Relaxed structures from a DFT study of the aqueous cleavage of the B-O bond of B(OH)2-OB(OH)2 (a cluster model of B2O3) by HF; 3 further explicit waters

They can include metastable forms and fragments. Learned potentials proposed many of the starting structures.

The reactants' complex (2 B, 1 F, 11 H and 8 O atoms, singlet), relaxed in B3LYP-D4 in a continuum of water:
22
pbc="F F F"
O -0.628 2.617 0.987
B -0.594 1.412 1.62
O -1.23 1.322 2.832
O 0.069 0.345 1.037
B 0.142 -0.972 1.438
O -0.556 -1.355 2.56
O 0.88 -1.877 0.745
F 0.386 2.65 -1.491
O 0.084 0.478 -2.394
O -2.087 -0.664 -1.24
O 2.212 -0.956 -1.465
H -0.203 2.619 0.099
H -1.188 0.419 3.193
H -0.447 -2.288 2.797
H 1.359 -1.512 -0.037
H 2.544 -1.671 -2.032
H 0.247 1.673 -1.9
H 0.864 -0.061 -2.11
H -1.893 -1.589 -1.019
H -2.241 -0.239 -0.381
H 2.986 -0.403 -1.271
H -0.707 0.052 -1.967

The products' complex (2 B, 1 F, 11 H and 8 O atoms, singlet), relaxed in B3LYP-D4 in a continuum of water:
22
pbc="F F F"
O 1.783 1.981 1.645
B 0.578 1.327 1.569
O 0.509 -0.024 1.776
O -0.562 2.038 1.284
B -0.28 1.447 -1.878
O 1.011 1.106 -1.654
O -1.382 0.666 -1.844
F -0.493 2.755 -2.197
O -1.893 -1.164 1.398
O -1.051 -1.909 -1.117
O 1.509 -1.307 -0.481
H 2.523 1.39 1.852
H -0.407 -0.409 1.692
H 1.183 0.187 -1.337
H -1.242 -0.29 -1.623
H -1.278 -2.646 -1.704
H -0.396 2.983 1.145
H -2.051 -1.917 1.987
H -1.716 -1.559 0.513
H -0.075 -1.94 -0.978
H 1.352 -0.981 0.433
H 2.379 -1.733 -0.482

An intermediate (2 B, 1 F, 11 H and 8 O atoms, singlet), relaxed in B3LYP-D4 in a continuum of water:
22
pbc="F F F"
O -1.795 0.63 2.227
B -1.429 0.931 0.938
O -1.363 2.266 0.617
O -1.143 -0.064 0.041
B -0.533 0.099 -1.268
O -0.938 1.33 -1.88
O 1.007 0.108 -1.121
F -0.804 -1.049 -2.047
O 1.747 2.188 0.289
O -0.51 -2.545 1.13
O 1.907 -2.036 -0.002
H -1.794 -0.321 2.409
H -1.194 2.354 -0.345
H -0.435 1.538 -2.679
H 1.337 0.893 -0.574
H 1.39 -0.745 -0.704
H 2.289 1.959 1.061
H 0.91 2.519 0.66
H -1.037 -3.253 0.729
H -0.86 -1.711 0.739
H 1.077 -2.377 0.423
H 2.172 -2.714 -0.642

An intermediate (2 B, 1 F, 11 H and 8 O atoms, singlet), relaxed in B3LYP-D4 in a continuum of water:
22
pbc="F F F"
O 2.276 1.043 -1.06
B 1.258 1.581 -0.286
O 0.952 2.913 -0.445
O 0.637 0.744 0.576
B -0.687 0.905 1.144
O -1.666 0.608 0.068
O -0.787 0.013 2.29
F -0.908 2.277 1.569
O 1.21 -1.268 -2.224
O -0.997 -1.614 -0.925
O -0.462 -2.535 1.418
H 2.705 1.693 -1.638
H 0.245 3.182 0.167
H -2.583 0.625 0.381
H -1.643 0.089 2.735
H 0.459 -2.809 1.552
H 1.652 -0.455 -1.886
H 1.072 -1.113 -3.171
H -0.136 -1.468 -1.459
H -1.322 -0.68 -0.585
H -0.738 -2.096 -0.058
H -0.537 -1.635 1.839

An intermediate (2 B, 1 F, 11 H and 8 O atoms, singlet), relaxed in B3LYP-D4 in a continuum of water:
22
pbc="F F F"
O 2.096 -0.528 -1.516
B 1.543 -1.063 -0.408
O 1.848 -2.342 -0.058
O 0.652 -0.339 0.417
B -0.331 -0.946 1.59
O -1.567 -1.293 0.973
O 0.355 -2.045 2.181
F -0.496 0.161 2.43
O -0.326 1.93 -0.299
O 1.468 1.939 -2.345
O -2.697 0.726 -0.503
H 1.839 0.394 -1.791
H 1.403 -2.583 0.784
H 0.732 2.102 -1.711
H 1.038 -1.755 2.805
H -1.536 -2.148 0.52
H -1.276 1.633 -0.386
H 0.346 0.591 0.114
H 1.054 1.92 -3.222
H -3.449 1.094 -0.013
H -0.309 2.598 0.404
H -2.385 -0.043 0.035
